Relaxed crystal structures

CuCrTiO4 (C2221), relaxed in r2SCAN+U:
{"group": "C222_1", "cell": {"a": 5.652, "b": 9.182, "c": 5.652}, "sites": [["Cu", "4b", 0, 0.1808, 0.25], ["Cr", "4a", 0.2753, 0, 0], ["Ti", "4b", 0, 0.7567, 0.25], ["O", "4b", 0, 0.5467, 0.25], ["O", "4b", 0, 0.9653, 0.25], ["O", "8c", 0.2215, 0.2823, 0.4728]]}

CuCrTiO4 (P4122), relaxed in r2SCAN+U:
{"group": "P4_122", "cell": {"a": 5.94, "c": 8.398}, "sites": [["Cr", "4a", 0, 0.2489, 0], ["Ti", "4b", 0.5, 0.2426, 0], ["Cu", "4c", 0.2488, 0.2488, 0.375], ["O", "8d", -0.0278, 0.2525, 0.2374], ["O", "8d", 0.526, 0.2531, 0.2356]]}

CuCrTiO4 (P2/m), relaxed in r2SCAN+U:
{"group": "P2/m", "cell": {"a": 5.191, "b": 2.956, "c": 5.832, "beta": 102.98}, "sites": [["Cr", "1a", 0, 0, 0], ["Ti", "1e", 0.5, 0.5, 0], ["Cu", "1f", 0, 0.5, 0.5], ["O", "2n", 0.8782, 0.5, 0.1812], ["O", "2m", 0.3768, 0, 0.1673]]}

CuCrTiO4 (Cm), relaxed in r2SCAN+U:
{"group": "Cm", "cell": {"a": 5.112, "b": 8.822, "c": 10.327, "beta": 99.68}, "sites": [["Cu", "2a", -0.01, 0, 0], ["Cu", "4b", 0.0063, 0.3298, -0.0015], ["O", "2a", 0.0612, 0, 0.1805], ["O", "4b", 0.0604, 0.3349, 0.1789], ["Cr", "2a", 0.4306, 0, 0.2803], ["Cr", "4b", 0.9256, 0.1704, 0.2802], ["O", "2a", 0.8187, 0, 0.382], ["O", "4b", 0.2828, 0.1548, 0.3841], ["Ti", "2a", 0.1755, 0, 0.5244], ["O", "2a", 0.5298, 0, 0.6138], ["O", "4b", 0.043, 0.162, 0.6139], ["Ti", "4b", 0.2407, 0.3332, 0.7178], ["O", "2a", 0.891, 0, 0.8217], ["O", "4b", 0.4677, 0.1918, 0.8209]]}

CuCrTiO4 (P63), relaxed in r2SCAN+U:
{"group": "P6_3", "cell": {"a": 5.057, "c": 20.516}, "sites": [["Cu", "6c", 0.3097, 0.3149, 0.5], ["O", "6c", 0.2952, -0.0194, 0.0892], ["Ti", "2a", 0, 0, 0.1488], ["Ti", "2b", "1/3", "2/3", 0.1247], ["O", "6c", 0.3223, 0.3551, 0.1955], ["Cr", "2b", "1/3", "2/3", 0.2617], ["Cr", "2b", "2/3", "1/3", 0.2423], ["O", "6c", 0.3635, 0.0303, 0.3038], ["Ti", "2b", "2/3", "1/3", 0.3765], ["Cr", "2a", 0, 0, 0.3548], ["O", "6c", 0.3175, 0.3028, 0.4116]]}

CuCrTiO4 (P31m), relaxed in r2SCAN+U:
{"group": "P31m", "cell": {"a": 5.065, "c": 30.269}, "sites": [["Cu", "1a", 0, 0, 0], ["Cu", "2b", "1/3", "2/3", -0.0003], ["O", "1a", 0, 0, 0.0608], ["O", "2b", "1/3", "2/3", 0.0604], ["Cr", "3c", 0.3381, 0, 0.0948], ["O", "3c", 0.6899, 0, 0.1299], ["Ti", "1a", 0, 0, 0.1771], ["O", "3c", 0.3299, 0, 0.2072], ["Ti", "2b", "1/3", "2/3", 0.2435], ["O", "3c", 0.6595, 0, 0.2751], ["Ti", "1a", 0, 0, 0.3168], ["O", "3c", 0.3252, 0, 0.3487], ["Ti", "2b", "1/3", "2/3", 0.3848], ["O", "3c", 0.6575, 0, 0.4165], ["Ti", "1a", 0, 0, 0.4581], ["O", "3c", 0.3205, 0, 0.4903], ["Ti", "2b", "1/3", "2/3", 0.5253], ["O", "3c", 0.6182, 0, 0.5602], ["Cu", "3c", 0.6598, 0, 0.62], ["O", "3c", 0.6683, 0, 0.6808], ["Cr", "1a", 0, 0, 0.7151], ["Cr", "2b", "1/3", "2/3", 0.7149], ["O", "3c", 0.3334, 0, 0.7491], ["Cu", "3c", 0.3334, 0, 0.8099], ["O", "3c", 0.3334, 0, 0.8707], ["Cr", "3c", 0.6668, 0, 0.9049], ["O", "1a", 0, 0, 0.9391], ["O", "2b", "1/3", "2/3", 0.939]]}

CuCrTiO4 (Cm), relaxed in r2SCAN+U:
{"group": "Cm", "cell": {"a": 5.163, "b": 8.73, "c": 30.449, "beta": 90.12}, "sites": [["Cu", "2a", 0, 0, 0], ["Cu", "4b", 0.0011, 0.3334, -0.0002], ["O", "2a", 0.0012, 0, 0.0604], ["O", "4b", 0.0019, 0.3332, 0.0602], ["Cr", "2a", 0.3392, 0, 0.0938], ["Cr", "4b", 0.8297, 0.168, 0.0939], ["O", "2a", 0.6851, 0, 0.1278], ["O", "4b", 0.1517, 0.1551, 0.1289], ["Ti", "2a", 0.0318, 0, 0.1755], ["O", "2a", 0.3377, 0, 0.2038], ["O", "4b", 0.848, 0.1618, 0.2072], ["Ti", "4b", 1.0307, 0.3258, 0.2414], ["O", "2a", 0.5982, 0, 0.2759], ["O", "4b", 0.2032, 0.1757, 0.2746], ["Ti", "2a", 0.2715, 0, 0.3188], ["O", "2a", 0.9651, 0, 0.3463], ["O", "4b", 0.4566, 0.1593, 0.3524], ["Ti", "4b", 0.2753, 0.3234, 0.3858], ["O", "2a", 0.7124, 0, 0.4208], ["O", "4b", 0.1033, 0.1759, 0.4188], ["Ti", "2a", 0.0138, 0, 0.4643], ["O", "2a", 0.3368, 0, 0.4932], ["O", "4b", 0.846, 0.1598, 0.496], ["Ti", "4b", 1.0103, 0.3313, 0.5296], ["O", "2a", 0.6193, 0, 0.5646], ["O", "4b", 0.2023, 0.1904, 0.5642], ["Cu", "2a", 0.6613, 0, 0.6239], ["Cu", "4b", 0.1807, 0.17, 0.6236], ["O", "2a", 0.6759, 0, 0.6842], ["O", "4b", 0.1743, 0.1661, 0.6841], ["Cr", "2a", 0.0058, 0, 0.7178], ["Cr", "4b", 0.0056, 0.3333, 0.7177], ["O", "2a", 0.337, 0, 0.7514], ["O", "4b", 0.8363, 0.1669, 0.7514], ["Cu", "2a", 0.3377, 0, 0.8118], ["Cu", "4b", 0.8373, 0.1668, 0.8118], ["O", "2a", 0.3383, 0, 0.8722], ["O", "4b", 0.8382, 0.1667, 0.8722], ["Cr", "2a", 0.6692, 0, 0.9058], ["Cr", "4b", 0.1691, 0.1666, 0.9058], ["O", "2a", 0, 0, 0.9396], ["O", "4b", 0, 0.3333, 0.9395]]}

CuCrTiO4 (P21), relaxed in r2SCAN+U:
{"group": "P2_1", "cell": {"a": 9.558, "b": 5.124, "c": 2.985, "beta": 90.2}, "sites": [["Cr", "2a", 0.6055, 0.03, 0.2537], ["Ti", "2a", 0.8906, 1.0415, 0.745], ["O", "2a", 0.7944, 0.2245, 0.2451], ["O", "2a", 0.7119, 0.8557, 0.7498], ["O", "2a", 0.9743, 0.844, 0.2494], ["O", "2a", 0.539, 0.2545, 0.7536], ["Cu", "2a", 0.7153, 0.5076, -0.0918]]}

CuCrTiO4 (C2/m), relaxed in r2SCAN+U:
{"group": "C2/m", "cell": {"a": 16.065, "b": 3.829, "c": 5.981, "beta": 100.48}, "sites": [["Cu", "2a", 0, 0, 0], ["Cu", "2c", 0, 0, 0.5], ["O", "4i", 0.1137, 0, 0.0599], ["O", "4i", 0.1144, 0, 0.5538], ["Ti", "4i", 0.1828, 0, 0.3389], ["Cr", "4i", 0.1943, 0, 0.848], ["O", "4i", 0.2187, 0.5, 0.3597], ["O", "4i", 0.221, 0.5, 0.8595]]}

CuCrTiO4 (P-1), relaxed in r2SCAN+U:
{"group": "P-1", "cell": {"a": 7.319, "b": 5.986, "c": 20.262, "alpha": 90.11, "beta": 74.48, "gamma": 101.86}, "sites": [["Cu", "1e", 0.5, 0.5, 0], ["Cu", "1d", 0.5, 0, 0], ["Cu", "2i", 0.638, 0.2834, 0.1061], ["Cu", "2i", 0.6393, 0.7832, 0.1051], ["Cu", "2i", 0.773, 0.5717, 0.2057], ["Cu", "2i", 0.7715, 0.0614, 0.2063], ["Cr", "2i", 0.0691, 0.1426, 0.0528], ["Cr", "2i", 0.0698, 0.6408, 0.0522], ["Cr", "2i", 0.2051, 0.4236, 0.1581], ["Cr", "2i", 0.2058, 0.9254, 0.1581], ["Cr", "2i", 0.3495, 0.7112, 0.2619], ["Ti", "2i", 0.3771, 0.2187, 0.2646], ["Ti", "2i", 0.9903, 0.3728, 0.3527], ["Ti", "2i", 0.9901, 0.8702, 0.3522], ["Ti", "2i", 0.1968, 0.1744, 0.4565], ["Ti", "2i", 0.1978, 0.6743, 0.4553], ["O", "2i", 0.2515, 0.4372, 0.0567], ["O", "2i", 0.2503, 0.9374, 0.0567], ["O", "2i", 0.8866, 0.3458, 0.049], ["O", "2i", 0.8891, 0.8463, 0.0484], ["O", "2i", 0.3877, 0.2207, 0.1631], ["O", "2i", 0.3884, 0.7202, 0.1608], ["O", "2i", 0.0244, 0.1282, 0.1542], ["O", "2i", 0.0267, 0.6303, 0.1535], ["O", "2i", 0.5273, 0.5056, 0.2621], ["O", "2i", 0.5262, 0.0062, 0.2626], ["O", "2i", 0.1642, 0.4153, 0.2589], ["O", "2i", 0.1642, 0.9139, 0.2589], ["O", "2i", 0.2091, 0.1769, 0.358], ["O", "2i", 0.2029, 0.675, 0.3596], ["O", "2i", 0.852, 0.087, 0.3453], ["O", "2i", 0.8484, 0.5856, 0.3462], ["O", "2i", 0.9774, 0.3671, 0.4505], ["O", "2i", 0.9766, 0.8707, 0.4501], ["O", "2i", 0.3378, 0.4591, 0.4597], ["O", "2i", 0.3379, 0.9602, 0.4592]]}

CuCrTiO4 (C2/m), relaxed in r2SCAN+U:
{"group": "C2/m", "cell": {"a": 14.291, "b": 3.003, "c": 39.22, "beta": 95.47}, "sites": [["Cr", "2a", 0, 0, 0], ["Cr", "4i", 0.6238, 0, 0.0526], ["Cr", "4i", 0.246, 0, 0.1047], ["Cr", "4i", 0.8696, 0, 0.1574], ["Cr", "4i", 0.4914, 0, 0.2096], ["Cr", "2d", 0, 0.5, 0.5], ["Cu", "4i", 0.3118, 0, 0.026], ["Cu", "4i", 0.9349, 0, 0.0787], ["Cu", "4i", 0.5579, 0, 0.1311], ["Cu", "4i", 0.1814, 0, 0.1838], ["Cu", "4i", 0.8022, 0, 0.2353], ["Ti", "4i", 0.1239, 0, 0.2639], ["Ti", "4i", 0.4773, 0, 0.307], ["Ti", "4i", 0.1313, 0, 0.3612], ["Ti", "4i", 0.4767, 0, 0.4042], ["Ti", "4i", 0.1337, 0, 0.4576], ["O", "4i", 0.5924, 0, 0.0021], ["O", "4i", 0.2161, 0, 0.054], ["O", "4i", 0.0311, 0, 0.0507], ["O", "4i", 0.8386, 0, 0.1067], ["O", "4i", 0.6538, 0, 0.1033], ["O", "4i", 0.4619, 0, 0.1589], ["O", "4i", 0.277, 0, 0.1554], ["O", "4i", 0.0848, 0, 0.212], ["O", "4i", 0.8995, 0, 0.208], ["O", "4i", 0.7053, 0, 0.2625], ["O", "4i", 0.5237, 0, 0.2591], ["O", "4i", 0.0898, 0, 0.3084], ["O", "4i", 0.9043, 0, 0.2996], ["O", "4i", 0.7026, 0, 0.36], ["O", "4i", 0.5175, 0, 0.3535], ["O", "4i", 0.0894, 0, 0.4043], ["O", "4i", 0.905, 0, 0.3986], ["O", "4i", 0.7053, 0, 0.4569], ["O", "4i", 0.5195, 0, 0.4502], ["O", "4i", 0.0908, 0, 0.5005]]}

CuCrTiO4 (P21/m), relaxed in r2SCAN+U:
{"group": "P2_1/m", "cell": {"a": 5.828, "b": 3.055, "c": 16.524, "beta": 92.91}, "sites": [["Cu", "2e", 0.07, 0.25, 0.0789], ["Cu", "2e", 0.8022, 0.25, 0.7808], ["Cr", "2e", 0.4318, 0.25, 0.9256], ["Cr", "2e", 0.6993, 0.25, 0.226], ["Ti", "2e", 0.1161, 0.25, 0.6187], ["Ti", "2e", 0.3917, 0.25, 0.419], ["O", "2e", 0.0177, 0.25, 0.4293], ["O", "2e", 0.0916, 0.25, 0.7388], ["O", "2e", 0.3612, 0.25, 0.0421], ["O", "2e", 0.37, 0.25, 0.5368], ["O", "2e", 0.5016, 0.25, 0.8094], ["O", "2e", 0.6502, 0.25, 0.342], ["O", "2e", 0.7254, 0.25, 0.6363], ["O", "2e", 0.7724, 0.25, 0.1095]]}

CuCrTiO4 (C2/m), relaxed in r2SCAN+U:
{"group": "C2/m", "cell": {"a": 82.964, "b": 2.966, "c": 6.226, "beta": 97.09}, "sites": [["Ti", "2a", 0, 0, 0], ["Ti", "2d", 0, 0.5, 0.5], ["Ti", "4i", 0.5411, 0, 0.0768], ["Ti", "4i", 0.0385, 0, 0.5715], ["Ti", "4i", 0.5769, 0, 0.6396], ["Ti", "4i", 0.6172, 0, 0.1026], ["Cr", "4i", 0.08, 0, 0.149], ["Cr", "4i", 0.1482, 0, 0.3085], ["Cr", "4i", 0.6772, 0, 0.5076], ["Cr", "4i", 0.2064, 0, 0.7046], ["Cr", "4i", 0.7355, 0, 0.9015], ["Cu", "4i", 0.1211, 0, 0.6208], ["Cu", "4i", 0.6483, 0, 0.812], ["Cu", "4i", 0.1773, 0, 1.0076], ["Cu", "4i", 0.7064, 0, 0.2046], ["Cu", "4i", 0.2355, 0, 0.4015], ["O", "4i", 0.0009, 0, 0.309], ["O", "4i", 0.5157, 0, 0.0189], ["O", "4i", 0.041, 0, 0.8767], ["O", "4i", 0.0389, 0, 0.2697], ["O", "4i", 0.5549, 0, 0.5869], ["O", "4i", 0.524, 0, 0.5559], ["O", "4i", 0.0794, 0, 0.8378], ["O", "4i", 0.0828, 0, 0.4643], ["O", "4i", 0.5639, 0, 0.135], ["O", "4i", 0.5962, 0, 0.1568], ["O", "4i", 0.1159, 0, 0.9027], ["O", "4i", 0.1242, 0, 0.3261], ["O", "4i", 0.6429, 0, 0.097], ["O", "4i", 0.6535, 0, 0.5262], ["O", "4i", 0.172, 0, 0.2921], ["O", "4i", 0.1826, 0, 0.7232], ["O", "4i", 0.7011, 0, 0.489], ["O", "4i", 0.7117, 0, 0.9201], ["O", "4i", 0.2302, 0, 0.686], ["O", "4i", 0.2408, 0, 0.1171]]}
